Relaxed crystal structures

Ni15Ti4O24 (P-3m1), relaxed in r2SCAN+U:
{"group": "P-3m1", "cell": {"a": 5.904, "c": 14.375}, "sites": [["Ni", "1a", 0, 0, 0], ["Ni", "2d", "1/3", "2/3", 0.3324], ["Ni", "3e", 0.5, 0, 0], ["Ni", "3f", 0.5, 0, 0.5], ["Ni", "6i", 0.1648, 0.8352, 0.1665], ["Ti", "2c", 0, 0, 0.3759], ["Ti", "2d", "1/3", "2/3", 0.7117], ["O", "2c", 0, 0, 0.2483], ["O", "2d", "1/3", "2/3", 0.0831], ["O", "2d", "1/3", "2/3", 0.5832], ["O", "6i", 0.1503, 0.8497, 0.9252], ["O", "6i", 0.1703, 0.8297, 0.4174], ["O", "6i", 0.4965, 0.5035, 0.247]]}

Ni2TiO4 (Fd-3m), relaxed in r2SCAN+U:
{"group": "Fd-3m", "origin": 2, "cell": {"a": 8.352}, "sites": [["Ti", "8a", 0.125, 0.125, 0.125], ["Ni", "16d", 0.5, 0.5, 0.5], ["O", "32e", 0.2523, 0.2523, 0.2523]]}

Mn2TiO6 (P-31m), relaxed in r2SCAN+U:
{"group": "P-31m", "cell": {"a": 4.78, "c": 4.326}, "sites": [["Ti", "1a", 0, 0, 0], ["Mn", "2d", "1/3", "2/3", 0.5], ["O", "6k", 0.3402, 0, 0.2612]]}

Pd2TiO6 (P42/mnm), relaxed in r2SCAN+U:
{"group": "P4_2/mnm", "cell": {"a": 4.555, "c": 9.174}, "sites": [["Ti", "2a", 0, 0, 0], ["Pd", "4e", 0, 0, 0.3323], ["O", "4f", 0.3056, 0.3056, 0], ["O", "8j", 0.3066, 0.3066, 0.3386]]}

Pd2TiO6 (Pnnm), relaxed in r2SCAN+U:
{"group": "Pnnm", "cell": {"a": 4.5, "b": 4.605, "c": 9.166}, "sites": [["Ti", "2a", 0, 0, 0], ["Pd", "4e", 0, 0, 0.3323], ["O", "4g", 0.2904, 0.3202, 0], ["O", "8h", 0.2921, 0.3206, 0.3386]]}

Pt2TiO6 (P42/mnm), relaxed in HSE06:
{"group": "P4_2/mnm", "cell": {"a": 4.552, "c": 9.201}, "sites": [["Pt", "4e", 0, 0, 0.3321], ["Ti", "2a", 0, 0, 0], ["O", "4f", 0.3064, 0.3064, 0], ["O", "8j", 0.3073, 0.3073, 0.339]]}

HfTiO4 (I41/amd), relaxed in r2SCAN+U:
{"group": "I4_1/amd", "origin": 2, "cell": {"a": 6.755, "c": 6.397}, "sites": [["Hf", "4a", 0, 0.75, 0.125], ["Ti", "4b", 0, 0.25, 0.375], ["O", "16h", 0, 0.0559, 0.1819]]}

Pt2TiO6 (Pbcn), relaxed in r2SCAN+U:
{"group": "Pbcn", "cell": {"a": 4.439, "b": 16.806, "c": 5.122}, "sites": [["Pt", "4c", 0, 0.0486, 0.25], ["Ti", "4c", 0, 0.381, 0.25], ["Pt", "4c", 0, 0.7142, 0.25], ["O", "8d", 0.2663, 0.1284, 0.4302], ["O", "8d", 0.2645, 0.4612, 0.416], ["O", "8d", 0.2601, 0.7976, 0.4177]]}

Pt2TiO6 (Pnnm), relaxed in r2SCAN+U:
{"group": "Pnnm", "cell": {"a": 13.485, "b": 4.603, "c": 3.095}, "sites": [["Ti", "2a", 0, 0, 0], ["Pt", "4g", 0.3326, 0.0014, 0], ["O", "4g", 0.0947, 0.3252, 0], ["O", "4g", 0.4309, 0.3272, 0], ["O", "4g", 0.7538, 0.3506, 0]]}
